Relaxed structures: GaSb/In0.4375Ga0.5625As0.5625Sb0.4375 on GaSb(001)

Each layer is strained to the substrate's lattice, and an alloy is one quasirandom cell.

A superlattice of the two layers (As14Ga39In9Sb34), relaxed in r2SCAN:
96
Lattice="8.6394 0 0 0 8.6394 0 0 0 36.2111" pbc="T T T"
Ga 8.618 0.076 0.722
Ga 4.33 4.322 0.738
Ga 4.33 8.633 0.704
Ga 8.618 4.247 0.793
Sb 2.159 0.019 2.237
Sb 2.167 4.301 2.275
Sb 6.462 4.322 2.308
Sb 6.47 8.635 2.27
Ga 2.18 2.151 3.811
Ga 6.458 2.15 3.813
Ga 2.154 6.489 3.775
Ga 6.48 6.488 3.818
Sb 0.001 2.154 5.327
Sb 0.008 6.486 5.336
Sb 4.308 6.488 5.334
Sb 4.318 2.153 5.365
Ga 0.003 0.002 6.876
Ga 0.004 4.318 6.862
Ga 4.317 4.327 6.877
Ga 4.317 8.633 6.889
Sb 2.157 0 8.417
Sb 2.155 4.322 8.411
Sb 6.485 4.324 8.405
Sb 6.483 8.637 8.412
Ga 2.159 2.161 9.945
Ga 6.485 2.162 9.943
Ga 6.486 6.48 9.948
Ga 2.158 6.481 9.95
Sb 0.003 2.154 11.485
Sb 4.321 2.163 11.473
Sb 0.002 6.488 11.487
Sb 4.323 6.477 11.48
Ga 0.003 0.001 13.039
Ga 4.322 0.004 13.006
Ga 0.004 4.322 13.005
Ga 4.321 4.316 13.018
Sb 2.155 4.322 14.549
Sb 6.49 4.314 14.539
Sb 2.18 0.001 14.561
Sb 6.467 0.007 14.559
Ga 2.164 2.169 16.09
Ga 6.489 2.173 16.097
Ga 2.182 6.473 16.097
Ga 6.465 6.469 16.071
Sb 0.011 2.114 17.629
Sb 4.322 2.207 17.625
Sb 4.339 6.444 17.642
Sb 8.63 6.523 17.582
Ga 4.342 0.015 19.077
Ga 8.623 8.616 19.163
Ga 4.328 4.315 19.257
In 8.638 4.343 19.334
Sb 2.207 8.569 20.61
Sb 6.438 0.013 20.675
As 6.347 4.301 20.727
As 2.302 4.383 20.707
Ga 2.342 6.399 22.126
Ga 6.345 6.374 22.094
In 2.221 2.222 22.243
Ga 6.413 2.26 22.173
Sb 0.006 6.434 23.43
As 8.503 2.221 23.519
As 4.366 6.439 23.61
As 4.461 2.183 23.712
In 8.492 0.074 25.029
Ga 4.441 8.607 24.958
Ga 4.375 4.332 25.06
In 8.604 4.263 25.162
Sb 2.276 0.039 26.444
As 2.301 4.275 26.454
As 6.35 4.393 26.578
As 6.33 8.564 26.56
Ga 6.388 6.471 27.945
In 2.217 6.381 28.014
In 6.333 2.166 28.062
In 2.334 2.255 28.138
Sb 8.51 6.502 29.517
Sb 8.634 2.12 29.657
Sb 4.427 6.449 29.704
As 4.355 2.229 29.815
Ga 4.353 0.1 31.078
Ga 8.594 8.586 31.119
Ga 4.377 4.262 31.276
In 8.585 4.359 31.322
As 2.28 4.393 32.645
Sb 2.177 8.555 32.557
Sb 6.451 0.025 32.684
As 6.36 4.289 32.801
Ga 2.301 6.394 34.086
Ga 6.342 6.4 34.119
In 2.166 2.226 34.161
Ga 6.453 2.232 34.222
Sb 0.005 6.445 35.494
As 4.395 2.172 35.628
As 8.547 2.197 35.602
As 4.314 6.459 35.566
